Relaxed structures from a DFT study of Ir(acac)3 adsorbed on Ir(111) precovered with 1.9 acac per nm²

They can include metastable forms and reference structures, such as a clean host or a free molecule. Learned potentials proposed many of the starting structures, and made any amorphous part.

A slab (C30H42Ir151O12), relaxed in rev-vdW-DF2 with the first 100 atoms held:
235
Lattice="13.643 0 0 -6.8215 11.8152 0 0 0 35" pbc="T T F"
Ir 1.364 0.788 6
Ir 4.093 0.788 6
Ir 6.821 0.788 6
Ir 9.55 0.788 6
Ir 12.279 0.788 6
Ir 0 3.151 6
Ir 2.729 3.151 6
Ir 5.457 3.151 6
Ir 8.186 3.151 6
Ir 10.914 3.151 6
Ir -1.364 5.514 6
Ir 1.364 5.514 6
Ir 4.093 5.514 6
Ir 6.822 5.514 6
Ir 9.55 5.514 6
Ir -2.729 7.877 6
Ir 0 7.877 6
Ir 2.729 7.877 6
Ir 5.457 7.877 6
Ir 8.186 7.877 6
Ir -4.093 10.24 6
Ir -1.364 10.24 6
Ir 1.364 10.24 6
Ir 4.093 10.24 6
Ir 6.822 10.24 6
Ir 0 0 8.228
Ir 2.729 0 8.228
Ir 5.457 0 8.228
Ir 8.186 0 8.228
Ir 10.914 0 8.228
Ir -1.364 2.363 8.228
Ir 1.364 2.363 8.228
Ir 4.093 2.363 8.228
Ir 6.822 2.363 8.228
Ir 9.55 2.363 8.228
Ir -2.729 4.726 8.228
Ir 0 4.726 8.228
Ir 2.729 4.726 8.228
Ir 5.457 4.726 8.228
Ir 8.186 4.726 8.228
Ir -4.093 7.089 8.228
Ir -1.364 7.089 8.228
Ir 1.364 7.089 8.228
Ir 4.093 7.089 8.228
Ir 6.821 7.089 8.228
Ir -5.457 9.452 8.228
Ir -2.729 9.452 8.228
Ir 0 9.452 8.228
Ir 2.729 9.452 8.228
Ir 5.457 9.452 8.228
Ir 0 1.575 10.456
Ir 2.729 1.575 10.456
Ir 5.457 1.575 10.456
Ir 8.186 1.575 10.456
Ir 10.914 1.575 10.456
Ir -1.364 3.938 10.456
Ir 1.364 3.938 10.456
Ir 4.093 3.938 10.456
Ir 6.822 3.938 10.456
Ir 9.55 3.938 10.456
Ir -2.729 6.301 10.456
Ir 0 6.301 10.456
Ir 2.729 6.301 10.456
Ir 5.457 6.301 10.456
Ir 8.186 6.301 10.456
Ir -4.093 8.665 10.456
Ir -1.364 8.665 10.456
Ir 1.364 8.665 10.456
Ir 4.093 8.665 10.456
Ir 6.821 8.665 10.456
Ir -5.457 11.027 10.456
Ir -2.729 11.027 10.456
Ir 0 11.027 10.456
Ir 2.729 11.027 10.456
Ir 5.457 11.027 10.456
Ir 1.364 0.788 12.684
Ir 4.093 0.788 12.684
Ir 6.821 0.788 12.684
Ir 9.55 0.788 12.684
Ir 12.279 0.788 12.684
Ir 0 3.151 12.684
Ir 2.729 3.151 12.684
Ir 5.457 3.151 12.684
Ir 8.186 3.151 12.684
Ir 10.914 3.151 12.684
Ir -1.364 5.514 12.684
Ir 1.364 5.514 12.684
Ir 4.093 5.514 12.684
Ir 6.822 5.514 12.684
Ir 9.55 5.514 12.684
Ir -2.729 7.877 12.684
Ir 0 7.877 12.684
Ir 2.729 7.877 12.684
Ir 5.457 7.877 12.684
Ir 8.186 7.877 12.684
Ir -4.093 10.24 12.684
Ir -1.364 10.24 12.684
Ir 1.364 10.24 12.684
Ir 4.093 10.24 12.684
Ir 6.822 10.24 12.684
Ir 5.463 -0.001 14.901
Ir -1.363 2.361 14.889
Ir 1.372 2.365 14.892
Ir 4.102 2.359 14.9
Ir 6.821 2.357 14.902
Ir 9.539 2.356 14.893
Ir 0.01 4.73 14.887
Ir 2.739 4.74 14.893
Ir 5.474 4.733 14.943
Ir 8.174 4.726 14.936
Ir 10.913 4.725 14.892
Ir -1.36 7.092 14.883
Ir 1.378 7.105 14.916
Ir 4.092 7.1 14.91
Ir 9.533 7.085 14.913
Ir -2.737 9.444 14.89
Ir 2.729 9.448 14.921
Ir 5.46 9.44 14.934
Ir 8.176 9.438 14.905
Ir 0.009 9.461 14.95
Ir -6.805 11.798 14.929
Ir -4.109 11.803 14.902
Ir 1.351 11.809 14.917
Ir 4.099 11.81 14.881
Ir 6.81 7.082 14.95
Ir -2.728 11.03 17.035
Ir -0.005 1.602 17.075
Ir 2.718 1.593 17.07
Ir 5.431 1.568 17.14
Ir 10.928 1.581 17.077
Ir -1.346 3.942 17.079
Ir 1.363 3.938 17.082
Ir 4.066 3.907 17.054
Ir 6.854 3.94 17.113
Ir 9.61 3.935 17.057
Ir -2.695 6.303 17.072
Ir -0.002 6.282 17.074
Ir 5.441 6.274 17.109
Ir 8.23 6.295 17.125
Ir -1.39 8.639 17.064
Ir 1.336 8.641 17.135
Ir 0.011 11.025 17.14
Ir -5.44 11.064 17.142
Ir 2.761 11.078 17.068
Ir 5.447 11.053 17.076
Ir 8.199 1.579 17.179
Ir 2.743 6.284 17.189
Ir -4.076 8.686 17.172
Ir 4.075 8.711 17.16
Ir 6.823 8.665 17.154
O 7.329 3.544 19.041
C 7.451 2.171 19.125
O 4.929 6.144 19.063
C 3.64 6.64 19.133
C -4.777 9.257 19.125
O -4.937 10.625 19.076
C 6.011 1.601 19.191
O 8.025 6.299 19.199
C 3.764 8.198 19.202
C 7.434 8.613 19.199
O 1.456 8.822 19.226
O -0.345 11.067 19.247
C 5.871 0.258 19.727
H 5.377 2.32 19.732
C 7.506 7.278 19.8
H 4.665 8.448 19.785
C 2.59 8.842 19.783
H 6.8 9.286 19.8
H 0.323 1.227 19.938
H -1.25 3.003 20.044
H -2.803 9.304 19.988
H 5.948 11.745 20.029
H 9.4 2.169 20.062
H 2.862 4.876 20.093
H -2.272 5.106 20.125
C 8.395 1.764 20.241
C -3.784 8.861 20.207
H 8.479 0.67 20.313
C 2.864 5.963 20.252
H 1.822 6.312 20.292
H -3.656 7.771 20.258
H 9.686 4.638 20.446
H 3.919 0.036 20.496
C -0.265 0.62 20.643
C 4.955 0.028 20.889
C 10.668 4.817 20.919
C 12.028 2.704 21.029
H 3.325 10.418 21.013
C 2.685 9.523 21.111
H 8.025 2.166 21.204
H 3.355 6.174 21.222
C 7.085 7.051 21.217
H -4.132 9.235 21.189
H 0.411 0.016 21.263
H 6.017 7.297 21.316
H -1.681 10.866 21.349
C 12.483 1.463 21.503
H 7.248 6.004 21.502
H 1.693 9.832 21.459
H 5.036 0.836 21.628
C 11.121 3.582 21.646
H -3.097 5.642 21.636
H 7.641 7.725 21.889
H 3.171 8.871 21.854
H 0.525 11.698 22.5
O 12.188 0.923 22.638
O 10.584 3.428 22.808
O 9.518 0.799 23.46
C 0.542 11.705 23.598
H 0.822 10.692 23.929
H 6.362 0.118 23.981
Ir 11.106 1.906 24.013
C 8.396 0.873 24.083
O -0.91 3.001 24.439
H 1.64 3.655 24.404
C 8.082 1.737 25.144
C -0.005 2.575 25.245
O 11.53 0.391 25.272
C 1.169 3.508 25.387
H 7.066 1.669 25.531
O 10.156 2.89 25.492
H 0.815 4.494 25.725
C 8.924 2.666 25.776
C 12.614 0.38 25.963
C -0.031 1.369 25.967
H 1.916 3.13 26.094
H 5.964 10.074 26.192
H 0.825 1.181 26.613
H 8.539 4.571 26.673
C 5.949 10.972 26.828
C 8.396 3.507 26.909
H 7.334 3.318 27.104
H 6.866 11.004 27.428
H 5.081 10.88 27.497
H 8.973 3.298 27.823
